Relaxed structures from a DFT study of hexafluoroacetylacetone (enol) adsorbed on hydroxylated monoclinic ZrO2(-111), with 4.5 bridging OH per nm²

They can include metastable forms and reference structures, such as a clean host or a free molecule. Learned potentials proposed many of the starting structures, and made any amorphous part.

A slab (C5F6H14O80Zr36), relaxed in r2SCAN+rVV10 with the first 45 atoms held:
141
Lattice="11.9703 0 0 -4.9808 11.1149 0 0 0 31" pbc="T T F"
H 0.136 2.003 5.001
H 6.455 5.707 5.001
H 0.808 9.414 5
H 7.439 2.711 5.131
H 1.79 6.416 5.131
H -3.862 10.115 5.135
O -0.314 2.757 5.399
O 6.005 6.461 5.4
O 0.357 10.167 5.4
O 7.946 3.331 5.665
O 2.297 7.037 5.664
O -3.355 10.739 5.665
O 10.665 0.424 6.316
O 5.014 4.129 6.315
O -0.636 7.834 6.316
O 4.149 0.677 6.63
O 8.146 0.699 6.563
Zr 9.684 2.355 6.648
O -1.501 4.382 6.631
O 2.496 4.404 6.561
Zr 4.033 6.059 6.648
O -3.155 8.109 6.562
O 4.819 8.087 6.63
Zr -1.617 9.764 6.647
Zr 3.741 2.632 7.046
Zr -1.91 6.337 7.046
Zr 4.411 10.042 7.046
Zr 6.226 0.108 7.101
Zr 0.575 3.813 7.1
Zr 6.894 7.518 7.101
O 1.75 2.014 7.175
O 8.07 5.719 7.178
O 2.42 9.424 7.178
Zr 0.501 0.4 7.405
Zr 6.821 4.106 7.405
Zr 1.17 7.811 7.405
O 5.89 2.14 7.743
O 0.24 5.845 7.743
O 6.559 9.55 7.743
O -0.659 2.231 8.026
O 5.661 5.936 8.027
O 0.011 9.641 8.027
O 8.57 3.07 8.241
O 2.919 6.775 8.241
O -2.731 10.48 8.24
O 3.793 3.013 8.99
O -1.857 6.704 8.992
O 4.476 10.431 8.984
O 6.679 0.193 9.312
O 1.033 3.902 9.317
O 7.357 7.598 9.322
O 0.243 0.315 9.543
O 6.566 4.025 9.542
O 0.907 7.719 9.546
Zr -0.088 5.733 9.847
Zr 5.546 2.04 9.856
Zr 6.233 9.439 9.852
O 4.248 0.465 10.031
O -1.405 4.165 10.031
O 4.918 7.879 10.01
Zr -0.269 2.335 10.153
Zr 6.036 6.043 10.172
Zr 0.389 9.745 10.168
Zr 8.622 3.552 10.268
Zr 2.968 7.265 10.257
Zr -2.68 10.96 10.258
O 9.752 1.731 10.44
O 4.088 5.443 10.406
O -1.566 9.127 10.404
Zr 8.426 0.153 10.561
Zr 2.788 3.868 10.601
Zr -2.876 7.564 10.591
O 1.791 1.873 10.873
O 8.093 5.562 10.906
O 2.453 9.289 10.868
O 7.306 1.995 11.081
O 1.653 5.698 11.116
O -4 9.403 11.11
O -1.118 6.578 11.449
O 5.212 10.299 11.446
O 4.558 2.938 11.455
O -0.189 2.853 12.174
O 6.084 6.532 12.2
O 0.43 10.174 12.187
O 3.333 7.381 12.385
O -2.305 11.063 12.388
O 8.962 3.651 12.482
O 8.098 0.041 12.661
O 2.445 3.751 12.704
O -3.217 7.457 12.693
Zr 1.559 1.766 13.019
Zr 7.812 5.488 13.043
Zr 2.182 9.181 13.02
O 0.253 0.192 13.22
Zr 7.729 2.017 13.282
Zr 2.12 5.802 13.322
O 0.923 7.58 13.265
Zr -3.554 9.498 13.327
Zr 4.583 3.269 13.443
O 6.61 3.861 13.378
Zr -1.07 6.972 13.388
Zr 5.258 10.712 13.386
O 5.746 1.422 13.615
Zr -1.25 3.554 13.734
O 9.801 1.594 13.813
O 0.182 5.194 13.85
O 4.176 5.258 13.769
Zr 4.953 7.276 13.792
O -1.475 8.915 13.802
Zr -0.685 10.951 13.771
O 6.496 8.933 13.861
O 3.304 1.758 14.137
O 3.991 9.201 14.101
O -2.355 5.469 14.153
O 0.42 2.535 14.735
O 6.689 6.318 14.77
O 1.08 10.013 14.752
O 2.987 6.892 15.002
O -2.682 10.547 15.016
H 7.186 6.946 15.306
H 1.609 10.62 15.284
H 1.851 0.174 15.438
O 7.633 1.972 15.424
H 0.912 3.056 15.377
H 2.537 7.63 15.429
H 6.145 2.382 15.589
H 9.132 4.418 15.726
O 9.408 3.485 15.767
O 5.433 3.028 15.928
C 8.314 2.69 16.352
F 9.927 0.946 16.664
C 6.115 3.745 16.841
F 4.401 5.357 16.846
C 7.421 3.628 17.111
C 9.039 1.715 17.312
C 5.214 4.653 17.639
F 8.145 0.902 17.894
H 7.852 4.218 17.907
F 9.695 2.37 18.28
F 5.913 5.516 18.391
F 4.436 3.928 18.466

A slab (C5F6H14O80Zr36), relaxed in r2SCAN+rVV10 with the first 45 atoms held:
141
Lattice="11.9703 0 0 -4.9808 11.1149 0 0 0 31" pbc="T T F"
H 0.136 2.003 5.001
H 6.455 5.707 5.001
H 0.808 9.414 5
H 7.439 2.711 5.131
H 1.79 6.416 5.131
H -3.862 10.115 5.135
O -0.314 2.757 5.399
O 6.005 6.461 5.4
O 0.357 10.167 5.4
O 7.946 3.331 5.665
O 2.297 7.037 5.664
O -3.355 10.739 5.665
O 10.665 0.424 6.316
O 5.014 4.129 6.315
O -0.636 7.834 6.316
O 4.149 0.677 6.63
O 8.146 0.699 6.563
Zr 9.684 2.355 6.648
O -1.501 4.382 6.631
O 2.496 4.404 6.561
Zr 4.033 6.059 6.648
O -3.155 8.109 6.562
O 4.819 8.087 6.63
Zr -1.617 9.764 6.647
Zr 3.741 2.632 7.046
Zr -1.91 6.337 7.046
Zr 4.411 10.042 7.046
Zr 6.226 0.108 7.101
Zr 0.575 3.813 7.1
Zr 6.894 7.518 7.101
O 1.75 2.014 7.175
O 8.07 5.719 7.178
O 2.42 9.424 7.178
Zr 0.501 0.4 7.405
Zr 6.821 4.106 7.405
Zr 1.17 7.811 7.405
O 5.89 2.14 7.743
O 0.24 5.845 7.743
O 6.559 9.55 7.743
O -0.659 2.231 8.026
O 5.661 5.936 8.027
O 0.011 9.641 8.027
O 8.57 3.07 8.241
O 2.919 6.775 8.241
O -2.731 10.48 8.24
O 3.8 3.016 8.983
O -1.855 6.707 8.989
O 4.471 10.422 8.988
O 6.688 0.196 9.317
O 1.027 3.905 9.319
O 7.353 7.604 9.32
O 0.237 0.314 9.546
O 6.566 4.019 9.546
O 0.908 7.721 9.543
Zr 5.554 2.031 9.835
Zr -0.088 5.74 9.848
Zr 6.228 9.444 9.858
O 4.25 0.462 10.012
O -1.404 4.168 10.04
O 4.915 7.875 10.013
Zr -0.278 2.336 10.181
Zr 6.036 6.046 10.171
Zr 0.388 9.747 10.17
Zr 8.628 3.559 10.268
Zr 2.969 7.263 10.261
Zr -2.681 10.961 10.253
O 9.738 1.732 10.434
O 4.091 5.434 10.413
O -1.559 9.131 10.405
Zr 8.434 0.143 10.576
Zr 2.773 3.869 10.578
Zr -2.875 7.571 10.583
O 1.798 1.872 10.851
O 8.097 5.575 10.885
O 2.444 9.278 10.877
O 7.3 1.997 11.106
O 1.654 5.703 11.113
O -3.996 9.404 11.104
O 4.543 2.894 11.428
O -1.111 6.592 11.446
O 5.204 10.298 11.458
O -0.198 2.803 12.204
O 6.083 6.536 12.2
O 0.432 10.212 12.197
O 3.345 7.371 12.398
O -2.301 11.062 12.383
O 8.965 3.673 12.471
O 8.07 0.034 12.665
O 2.448 3.747 12.676
O -3.216 7.462 12.68
Zr 1.559 1.754 12.992
Zr 7.835 5.499 13.019
Zr 2.186 9.181 13.027
O 0.247 0.177 13.196
Zr 7.707 2.049 13.241
O 6.573 3.881 13.288
Zr 2.131 5.793 13.327
O 0.933 7.572 13.27
Zr -3.565 9.493 13.323
Zr 4.579 3.261 13.369
Zr -1.065 6.972 13.388
Zr 5.252 10.716 13.419
O 5.797 1.461 13.782
O 9.693 1.594 13.805
Zr -1.274 3.604 13.813
O 0.196 5.181 13.845
O 4.176 5.224 13.788
Zr 4.971 7.272 13.798
O -1.478 8.919 13.797
O 6.489 8.901 13.829
Zr -0.687 10.945 13.786
O 3.325 1.759 14.118
O -2.352 5.474 14.114
O 3.985 9.202 14.111
O 0.468 2.448 14.73
O 6.695 6.248 14.77
O 1.056 9.968 14.758
O 3.024 6.867 15.026
O -2.686 10.553 15.007
H 1.829 0.168 15.431
H 0.883 2.951 15.437
O 7.919 2.982 15.4
H 7.201 6.778 15.395
H 1.577 10.51 15.36
H 7.5 3.854 15.487
H 2.584 7.611 15.455
H 11.227 1.299 15.573
O 10.953 0.386 15.852
O 10.212 3.241 15.854
C 9.062 2.832 16.367
C 9.833 0.406 16.605
F 5.345 9.2 16.726
C 8.974 1.402 16.833
F 8.532 5.032 17.113
F 3.319 9.811 17.212
C 4.615 10.176 17.278
H 8.128 1.168 17.469
C 8.671 3.766 17.55
F 7.5 3.415 18.117
F 9.609 3.749 18.494
F 4.94 10.228 18.581

A slab (C5F6H14O80Zr36), relaxed in r2SCAN+rVV10 with the first 45 atoms held:
141
Lattice="11.9703 0 0 -4.9808 11.1149 0 0 0 31" pbc="T T F"
H 0.136 2.003 5.001
H 6.455 5.707 5.001
H 0.808 9.414 5
H 7.439 2.711 5.131
H 1.79 6.416 5.131
H -3.862 10.115 5.135
O -0.314 2.757 5.399
O 6.005 6.461 5.4
O 0.357 10.167 5.4
O 7.946 3.331 5.665
O 2.297 7.037 5.664
O -3.355 10.739 5.665
O 10.665 0.424 6.316
O 5.014 4.129 6.315
O -0.636 7.834 6.316
O 4.149 0.677 6.63
O 8.146 0.699 6.563
Zr 9.684 2.355 6.648
O -1.501 4.382 6.631
O 2.496 4.404 6.561
Zr 4.033 6.059 6.648
O -3.155 8.109 6.562
O 4.819 8.087 6.63
Zr -1.617 9.764 6.647
Zr 3.741 2.632 7.046
Zr -1.91 6.337 7.046
Zr 4.411 10.042 7.046
Zr 6.226 0.108 7.101
Zr 0.575 3.813 7.1
Zr 6.894 7.518 7.101
O 1.75 2.014 7.175
O 8.07 5.719 7.178
O 2.42 9.424 7.178
Zr 0.501 0.4 7.405
Zr 6.821 4.106 7.405
Zr 1.17 7.811 7.405
O 5.89 2.14 7.743
O 0.24 5.845 7.743
O 6.559 9.55 7.743
O -0.659 2.231 8.026
O 5.661 5.936 8.027
O 0.011 9.641 8.027
O 8.57 3.07 8.241
O 2.919 6.775 8.241
O -2.731 10.48 8.24
O 3.795 3.002 8.99
O -1.849 6.717 8.988
O 4.469 10.426 8.983
O 6.678 0.2 9.32
O 1.033 3.898 9.32
O 7.357 7.606 9.316
O 0.246 0.314 9.545
O 6.558 4.016 9.543
O 0.906 7.723 9.547
Zr 5.562 2.035 9.848
Zr 6.223 9.441 9.836
Zr -0.091 5.739 9.858
O 4.246 0.463 10.04
O -1.405 4.17 10.013
O 4.92 7.872 10.013
Zr -0.284 2.341 10.171
Zr 6.038 6.042 10.171
Zr 0.392 9.746 10.182
Zr 8.619 3.557 10.261
Zr 2.969 7.256 10.253
Zr -2.673 10.969 10.267
O 9.741 1.728 10.413
O 4.091 5.426 10.405
O -1.563 9.142 10.434
Zr 8.423 0.164 10.578
Zr 2.775 3.865 10.583
Zr -2.866 7.552 10.576
O 1.777 1.869 10.885
O 8.094 5.573 10.877
O 2.468 9.282 10.851
O 7.304 1.998 11.114
O 1.654 5.698 11.104
O -4.001 9.407 11.106
O 4.54 2.887 11.446
O 5.212 10.304 11.428
O -1.116 6.593 11.458
O -0.237 2.83 12.199
O 6.082 6.506 12.197
O 0.472 10.212 12.204
O 8.995 3.666 12.398
O 3.349 7.357 12.384
O -2.336 11.083 12.471
O 8.098 0.041 12.676
O 2.434 3.756 12.68
O -3.231 7.443 12.665
Zr 1.515 1.794 13.019
Zr 7.836 5.475 13.027
Zr 2.228 9.164 12.993
O 0.916 7.587 13.195
Zr -3.595 9.458 13.24
O 0.253 0.175 13.289
Zr 7.781 2.088 13.327
O 6.583 3.866 13.27
Zr 2.085 5.788 13.323
Zr 4.585 3.266 13.389
Zr -1.069 7.01 13.418
Zr 5.248 10.67 13.37
O 5.846 1.476 13.846
O 9.826 1.519 13.787
Zr -1.349 3.567 13.798
O 0.169 5.196 13.828
O 4.172 5.213 13.797
Zr 4.963 7.239 13.787
O 6.465 8.87 13.781
O -1.608 9.004 13.804
Zr -0.606 11.012 13.814
O 3.298 1.768 14.114
O -2.336 5.496 14.111
O 3.994 9.168 14.118
O 1.137 9.857 14.731
O 0.375 2.543 14.77
O 6.706 6.263 14.759
O 8.674 3.161 15.026
O 2.964 6.847 15.008
H 0.881 3.073 15.395
H 7.228 6.803 15.362
H 2.498 7.577 15.431
O -3.384 10.387 15.4
H 1.552 10.361 15.437
H 1.181 0.146 15.486
H 8.235 3.905 15.455
H -0.073 8.706 15.572
O -0.347 7.793 15.851
O -1.092 10.648 15.854
C -2.242 10.235 16.366
C -1.468 7.809 16.602
F -0.983 5.486 16.713
C -2.329 8.804 16.828
F 2.208 1.317 17.117
F 8.973 6.106 17.237
C -1.699 6.466 17.279
H -3.176 8.57 17.462
C 2.349 0.051 17.551
F -3.801 10.812 18.119
F 3.288 0.033 18.493
F -1.348 6.515 18.575

A slab (C5F6H14O80Zr36), relaxed in r2SCAN+rVV10 with the first 45 atoms held:
141
Lattice="11.9703 0 0 -4.9808 11.1149 0 0 0 31" pbc="T T F"
H 0.136 2.003 5.001
H 6.455 5.707 5.001
H 0.808 9.414 5
H 7.439 2.711 5.131
H 1.79 6.416 5.131
H -3.862 10.115 5.135
O -0.314 2.757 5.399
O 6.005 6.461 5.4
O 0.357 10.167 5.4
O 7.946 3.331 5.665
O 2.297 7.037 5.664
O -3.355 10.739 5.665
O 10.665 0.424 6.316
O 5.014 4.129 6.315
O -0.636 7.834 6.316
O 4.149 0.677 6.63
O 8.146 0.699 6.563
Zr 9.684 2.355 6.648
O -1.501 4.382 6.631
O 2.496 4.404 6.561
Zr 4.033 6.059 6.648
O -3.155 8.109 6.562
O 4.819 8.087 6.63
Zr -1.617 9.764 6.647
Zr 3.741 2.632 7.046
Zr -1.91 6.337 7.046
Zr 4.411 10.042 7.046
Zr 6.226 0.108 7.101
Zr 0.575 3.813 7.1
Zr 6.894 7.518 7.101
O 1.75 2.014 7.175
O 8.07 5.719 7.178
O 2.42 9.424 7.178
Zr 0.501 0.4 7.405
Zr 6.821 4.106 7.405
Zr 1.17 7.811 7.405
O 5.89 2.14 7.743
O 0.24 5.845 7.743
O 6.559 9.55 7.743
O -0.659 2.231 8.026
O 5.661 5.936 8.027
O 0.011 9.641 8.027
O 8.57 3.07 8.241
O 2.919 6.775 8.241
O -2.731 10.48 8.24
O 3.802 3.009 8.993
O -1.85 6.724 8.979
O 4.466 10.443 8.981
O 6.681 0.21 9.327
O 1.042 3.896 9.317
O 7.347 7.595 9.302
O 6.565 4.02 9.541
O 0.243 0.32 9.55
O 0.907 7.731 9.55
Zr -0.084 5.734 9.84
Zr 6.223 9.44 9.834
Zr 5.562 2.044 9.857
O 4.247 0.466 10.031
O -1.403 4.166 9.985
O 4.911 7.876 9.995
Zr -0.275 2.342 10.17
Zr 6.029 6.044 10.164
Zr 0.381 9.767 10.203
Zr 8.626 3.562 10.254
Zr 2.961 7.274 10.255
Zr -2.681 10.959 10.274
O 9.749 1.732 10.435
O 4.089 5.44 10.414
O -1.551 9.125 10.441
Zr 8.419 0.168 10.576
Zr 2.786 3.866 10.59
Zr -2.886 7.562 10.56
O 1.805 1.87 10.885
O 8.089 5.578 10.879
O 2.437 9.31 10.876
O 7.313 2.006 11.14
O 1.657 5.696 11.097
O -4.019 9.384 11.08
O -1.146 6.549 11.423
O 5.177 10.272 11.429
O 4.586 2.926 11.457
O -0.183 2.886 12.178
O 6.093 6.539 12.197
O 0.453 10.3 12.264
O 9.035 3.687 12.392
O 3.366 7.382 12.368
O -2.337 10.99 12.396
O 8.106 0.083 12.704
O 2.461 3.782 12.694
O -3.208 7.468 12.661
Zr 1.559 1.756 13.004
Zr 7.847 5.497 13.016
Zr 2.214 9.187 13.023
O 0.912 7.575 13.078
O 0.237 0.183 13.15
O 6.618 3.856 13.247
Zr 7.923 2.113 13.331
Zr 2.093 5.815 13.303
Zr -1.06 6.98 13.349
Zr -3.593 9.488 13.296
Zr 4.597 3.356 13.409
Zr 5.262 10.689 13.355
O 9.897 1.561 13.742
Zr -1.268 3.603 13.782
O 4.167 5.269 13.817
Zr 4.962 7.284 13.775
O 6.478 8.912 13.841
O 3.422 1.727 13.9
O 0.186 5.239 13.87
O -1.541 8.894 13.914
Zr -0.745 10.801 13.925
O -2.319 5.507 14.101
O 4.003 9.194 14.102
O 6.022 1.598 14.323
O 0.442 2.55 14.725
O 1.073 9.751 14.702
O 6.705 6.272 14.753
O 8.805 3.221 15.013
O 2.936 6.947 14.954
O -2.837 10.584 15.006
H 7.211 6.847 15.337
H 1.653 0.189 15.417
H 0.95 2.982 15.421
H 8.402 3.995 15.419
H 2.488 7.682 15.386
H 1.295 9.95 15.614
F 7.927 0.674 15.748
C 5.639 1.523 15.708
O 4.72 0.523 15.875
C 5.098 2.871 16.146
H 5.753 3.735 16.154
F 2.167 4.578 16.411
H 3.518 1.179 16.465
C 6.935 1.149 16.552
C 3.855 2.975 16.669
O 2.986 1.995 16.808
F 4.129 5.3 17.04
C 3.277 4.287 17.145
F 7.434 2.175 17.239
F 6.676 0.17 17.429
F 2.88 4.203 18.42

A slab (C5F6H14O80Zr36), relaxed in r2SCAN+rVV10 with the first 45 atoms held:
141
Lattice="11.9703 0 0 -4.9808 11.1149 0 0 0 31" pbc="T T F"
H 0.136 2.003 5.001
H 6.455 5.707 5.001
H 0.808 9.414 5
H 7.439 2.711 5.131
H 1.79 6.416 5.131
H -3.862 10.115 5.135
O -0.314 2.757 5.399
O 6.005 6.461 5.4
O 0.357 10.167 5.4
O 7.946 3.331 5.665
O 2.297 7.037 5.664
O -3.355 10.739 5.665
O 10.665 0.424 6.316
O 5.014 4.129 6.315
O -0.636 7.834 6.316
O 4.149 0.677 6.63
O 8.146 0.699 6.563
Zr 9.684 2.355 6.648
O -1.501 4.382 6.631
O 2.496 4.404 6.561
Zr 4.033 6.059 6.648
O -3.155 8.109 6.562
O 4.819 8.087 6.63
Zr -1.617 9.764 6.647
Zr 3.741 2.632 7.046
Zr -1.91 6.337 7.046
Zr 4.411 10.042 7.046
Zr 6.226 0.108 7.101
Zr 0.575 3.813 7.1
Zr 6.894 7.518 7.101
O 1.75 2.014 7.175
O 8.07 5.719 7.178
O 2.42 9.424 7.178
Zr 0.501 0.4 7.405
Zr 6.821 4.106 7.405
Zr 1.17 7.811 7.405
O 5.89 2.14 7.743
O 0.24 5.845 7.743
O 6.559 9.55 7.743
O -0.659 2.231 8.026
O 5.661 5.936 8.027
O 0.011 9.641 8.027
O 8.57 3.07 8.241
O 2.919 6.775 8.241
O -2.731 10.48 8.24
O 3.802 3.005 8.986
O -1.859 6.713 8.988
O 4.473 10.432 8.996
O 6.693 0.199 9.324
O 1.031 3.898 9.305
O 7.348 7.608 9.326
O 0.239 0.312 9.544
O 6.568 4.018 9.545
O 0.907 7.722 9.547
Zr 5.561 2.028 9.843
Zr -0.092 5.736 9.844
Zr 6.215 9.451 9.878
O 4.252 0.464 10.023
O -1.408 4.169 10.015
O 4.912 7.878 10.022
Zr -0.268 2.33 10.144
Zr 6.035 6.046 10.169
Zr 0.391 9.75 10.171
Zr 8.626 3.564 10.266
Zr 2.965 7.257 10.257
Zr -2.678 10.957 10.255
O 9.748 1.739 10.441
O 4.087 5.433 10.397
O -1.562 9.127 10.41
Zr 8.453 0.144 10.599
Zr 2.78 3.863 10.577
Zr -2.884 7.567 10.588
O 1.805 1.865 10.85
O 8.084 5.577 10.894
O 2.454 9.287 10.876
O 7.308 1.992 11.119
O 1.647 5.686 11.098
O -4.001 9.408 11.115
O 4.573 2.93 11.436
O -1.133 6.568 11.447
O 5.207 10.307 11.494
O -0.155 2.868 12.141
O 6.075 6.513 12.204
O 0.425 10.196 12.191
O 3.33 7.339 12.38
O -2.31 11.066 12.394
O 8.942 3.696 12.453
O 8.101 0.043 12.717
O 2.459 3.745 12.674
O -3.229 7.459 12.691
Zr 1.561 1.762 13.002
Zr 7.816 5.499 13.047
Zr 2.177 9.159 13.008
O 0.229 0.201 13.233
O 0.918 7.561 13.216
Zr 7.717 2.045 13.259
Zr 2.128 5.781 13.308
Zr -3.58 9.504 13.326
Zr 4.592 3.251 13.392
O 6.613 3.857 13.439
Zr -1.075 6.982 13.381
Zr 5.233 10.737 13.499
O 5.765 1.424 13.677
Zr -1.226 3.607 13.69
O 9.775 1.696 13.764
O 0.191 5.209 13.841
O 4.185 5.223 13.792
Zr 4.953 7.256 13.796
O -1.496 8.917 13.801
Zr -0.691 10.944 13.787
O 6.481 8.93 13.859
O 3.314 1.768 14.127
O -2.353 5.463 14.145
O 3.96 9.138 14.075
O 0.453 2.54 14.679
O 1.031 9.902 14.722
O 6.694 6.327 14.775
O 2.969 6.833 15.017
O -2.693 10.557 15.016
H 7.181 6.977 15.293
H 1.834 0.187 15.427
H 0.883 3.041 15.376
H 2.501 7.565 15.434
H 1.525 10.3 15.447
O 7.787 1.975 15.553
O 4.824 11.049 15.836
O 10.089 3.471 15.917
H 9.558 2.654 15.957
H 9.473 4.208 16.03
F 5.456 2.861 16.314
C 7.234 1.267 16.43
F 4.893 0.777 16.58
C 3.998 10.637 16.657
F 5.272 8.617 16.76
C 5.823 1.712 16.889
C 7.743 0.115 17.023
C 4.342 9.325 17.407
F 3.258 8.545 17.563
H 2.172 10.747 17.791
F 5.776 1.882 18.216
F 4.818 9.608 18.631

A slab (C5F6H14O80Zr36), relaxed in r2SCAN+rVV10 with the first 45 atoms held:
141
Lattice="11.9703 0 0 -4.9808 11.1149 0 0 0 31" pbc="T T F"
H 0.136 2.003 5.001
H 6.455 5.707 5.001
H 0.808 9.414 5
H 7.439 2.711 5.131
H 1.79 6.416 5.131
H -3.862 10.115 5.135
O -0.314 2.757 5.399
O 6.005 6.461 5.4
O 0.357 10.167 5.4
O 7.946 3.331 5.665
O 2.297 7.037 5.664
O -3.355 10.739 5.665
O 10.665 0.424 6.316
O 5.014 4.129 6.315
O -0.636 7.834 6.316
O 4.149 0.677 6.63
O 8.146 0.699 6.563
Zr 9.684 2.355 6.648
O -1.501 4.382 6.631
O 2.496 4.404 6.561
Zr 4.033 6.059 6.648
O -3.155 8.109 6.562
O 4.819 8.087 6.63
Zr -1.617 9.764 6.647
Zr 3.741 2.632 7.046
Zr -1.91 6.337 7.046
Zr 4.411 10.042 7.046
Zr 6.226 0.108 7.101
Zr 0.575 3.813 7.1
Zr 6.894 7.518 7.101
O 1.75 2.014 7.175
O 8.07 5.719 7.178
O 2.42 9.424 7.178
Zr 0.501 0.4 7.405
Zr 6.821 4.106 7.405
Zr 1.17 7.811 7.405
O 5.89 2.14 7.743
O 0.24 5.845 7.743
O 6.559 9.55 7.743
O -0.659 2.231 8.026
O 5.661 5.936 8.027
O 0.011 9.641 8.027
O 8.57 3.07 8.241
O 2.919 6.775 8.241
O -2.731 10.48 8.24
O 3.791 3.008 8.989
O -1.847 6.726 8.996
O 4.471 10.415 8.986
O 6.681 0.194 9.305
O 1.028 3.903 9.326
O 7.362 7.609 9.323
O 0.248 0.312 9.545
O 6.558 4.017 9.547
O 0.908 7.722 9.544
Zr 5.558 2.031 9.844
Zr 6.23 9.438 9.843
Zr -0.104 5.746 9.878
O 4.242 0.464 10.016
O -1.408 4.173 10.022
O 4.921 7.874 10.023
Zr 0.402 9.74 10.145
Zr -0.285 2.341 10.168
Zr 6.041 6.045 10.171
Zr 8.615 3.553 10.257
Zr 2.972 7.252 10.255
Zr -2.675 10.973 10.266
O 9.737 1.728 10.397
O 4.088 5.422 10.41
O -1.553 9.149 10.441
Zr 8.43 0.159 10.577
Zr 2.766 3.862 10.588
Zr -2.848 7.554 10.599
O 1.764 1.872 10.894
O 8.104 5.582 10.877
O 2.475 9.275 10.85
O 7.297 1.982 11.098
O 1.648 5.703 11.115
O -3.993 9.401 11.119
O 4.518 2.863 11.447
O 5.242 10.339 11.436
O -1.113 6.602 11.495
O 0.514 10.277 12.141
O -0.246 2.809 12.203
O 6.075 6.491 12.192
O 8.979 3.634 12.38
O 3.339 7.361 12.394
O -2.359 11.105 12.453
O 8.109 0.04 12.674
O 2.421 3.753 12.692
O -3.2 7.453 12.717
Zr 1.496 1.793 13.047
Zr 7.827 5.454 13.009
Zr 2.23 9.172 13.002
O 6.568 3.856 13.218
O 0.898 7.611 13.234
Zr 7.777 2.076 13.308
Zr 2.07 5.799 13.326
Zr -3.585 9.456 13.259
O 0.293 0.152 13.437
Zr 4.575 3.277 13.382
Zr 5.261 10.66 13.392
Zr -1.088 7.032 13.5
O 6.434 8.835 13.677
Zr -0.557 11.018 13.691
O 5.841 1.504 13.841
O 9.835 1.518 13.791
Zr -1.367 3.551 13.795
O 4.154 5.212 13.801
Zr 4.959 7.24 13.787
O -1.526 9.105 13.766
O 0.16 5.224 13.861
O 3.297 1.757 14.144
O -2.36 5.433 14.074
O 3.983 9.178 14.128
O 6.682 6.201 14.723
O 1.123 9.951 14.679
O 0.374 2.621 14.774
O 8.618 3.127 15.018
O 2.957 6.852 15.017
H 0.861 3.272 15.291
H 8.147 3.856 15.436
H 7.177 6.606 15.444
H 2.503 7.597 15.426
H 1.555 10.453 15.375
O -3.515 9.392 15.551
O -1.504 7.346 15.841
O -1.205 10.876 15.919
H 3.148 0.486 16.04
H -1.724 10.05 15.956
F 6.129 10.292 16.312
C 7.901 8.691 16.432
F 5.559 8.21 16.59
C -2.334 6.938 16.66
F -1.066 4.914 16.771
C 6.493 9.144 16.892
C 8.404 7.538 17.026
C -2.001 5.622 17.409
F 8.881 4.844 17.549
H 7.814 7.059 17.797
F 6.449 9.322 18.218
F -1.54 5.898 18.641
